Relaxed crystal structures

Nb5Si4 (Pnma), relaxed in r2SCAN:
{"group": "Pnma", "cell": {"a": 6.564, "b": 12.948, "c": 6.686}, "sites": [["Nb", "4c", 0.3361, 0.25, -0.0014], ["Nb", "8d", -0.0039, 0.0894, 0.1743], ["Nb", "8d", 0.3375, 0.8762, 0.1711], ["Si", "4c", 0.1993, 0.25, 0.3522], ["Si", "4c", 0.9598, 0.25, -0.1042], ["Si", "8d", 0.1741, 0.9623, 0.4648]]}
